Relaxed structures: P6/mmm YGa2(0001) on P-3m1 Ge2As2Te5(0001)

1 cell of YGa2(0001) on 1 of Ge2As2Te5(0001), with [2-1-10] along [11-20]; the film is strained by −1.3% and −1.3% in the plane and +1.5% along its normal. The learned potential PET-MAD placed the film on the substrate, for up to three pairs of terminations. DFT then relaxed up to 6 Å on each side of the interface, with the rest of the substrate held and the rest of the film rigid, and the same atoms of each slab alone.

The interface (4 As, 6 Ga, 4 Ge, 10 Te and 3 Y atoms), relaxed in r2SCAN+rVV10:
27
Lattice="4.111 0 0 -2.0555 3.5602 0 0 0 57.6" pbc="T T F"
Te 2.057 1.187 7.293
As 0.001 0.002 8.858
Te 0.004 2.375 10.684
Ge 2.055 1.187 12.382
Te 0 0 14.155
Ge 0 2.373 15.929
Te 2.055 1.187 17.63
As 0 0 19.496
Te 0 2.373 21.031
Te 2.055 1.187 24.166
As 0 0 25.7
Te 0 2.373 27.566
Ge 2.055 1.187 29.267
Te 0 0 31.041
Ge 0 2.373 32.814
Te 2.051 1.187 34.593
As 4.1 0.004 36.285
Te 0.014 2.366 38.132
Y -2.041 3.552 40.115
Ga 2.069 1.179 41.969
Ga 0.013 2.366 42.373
Y -2.046 3.554 44.261
Ga 2.063 1.182 46.328
Ga 0.008 2.368 46.311
Y -2.046 3.554 48.384
Ga 0.005 2.365 50.242
Ga 2.06 1.179 50.25

The slab of P-3m1 Ge2As2Te5(0001) alone (4 As, 4 Ge and 10 Te atoms), relaxed in r2SCAN+rVV10:
18
Lattice="4.111 0 0 -2.0555 3.5602 0 0 0 44.8" pbc="T T F"
Te 2.057 1.187 7.095
As 0.001 0.002 8.659
Te 0.004 2.375 10.485
Ge 2.055 1.187 12.183
Te 0 0 13.957
Ge 0 2.373 15.73
Te 2.055 1.187 17.432
As 0 0 19.298
Te 0 2.373 20.832
Te 2.055 1.187 23.967
As 0 0 25.501
Te 0 2.373 27.367
Ge 2.055 1.187 29.068
Te 0 0 30.842
Ge 0 2.373 32.616
Te 2.068 1.179 34.333
As 4.104 0.001 36.182
Te 0.008 2.367 37.716

The strained slab of P6/mmm YGa2(0001) alone (6 Ga and 3 Y atoms), relaxed in r2SCAN+rVV10:
9
Lattice="4.111 0 0 -2.0555 3.5602 0 0 0 23.04" pbc="T T F"
Y 0.001 0.001 6.482
Ga 0.002 2.373 8.35
Ga 2.061 1.184 8.53
Y -2.05 3.559 10.536
Ga 2.061 1.187 12.593
Ga 0.006 2.373 12.575
Y -2.049 3.559 14.648
Ga 2.058 1.184 16.515
Ga 0.003 2.37 16.507
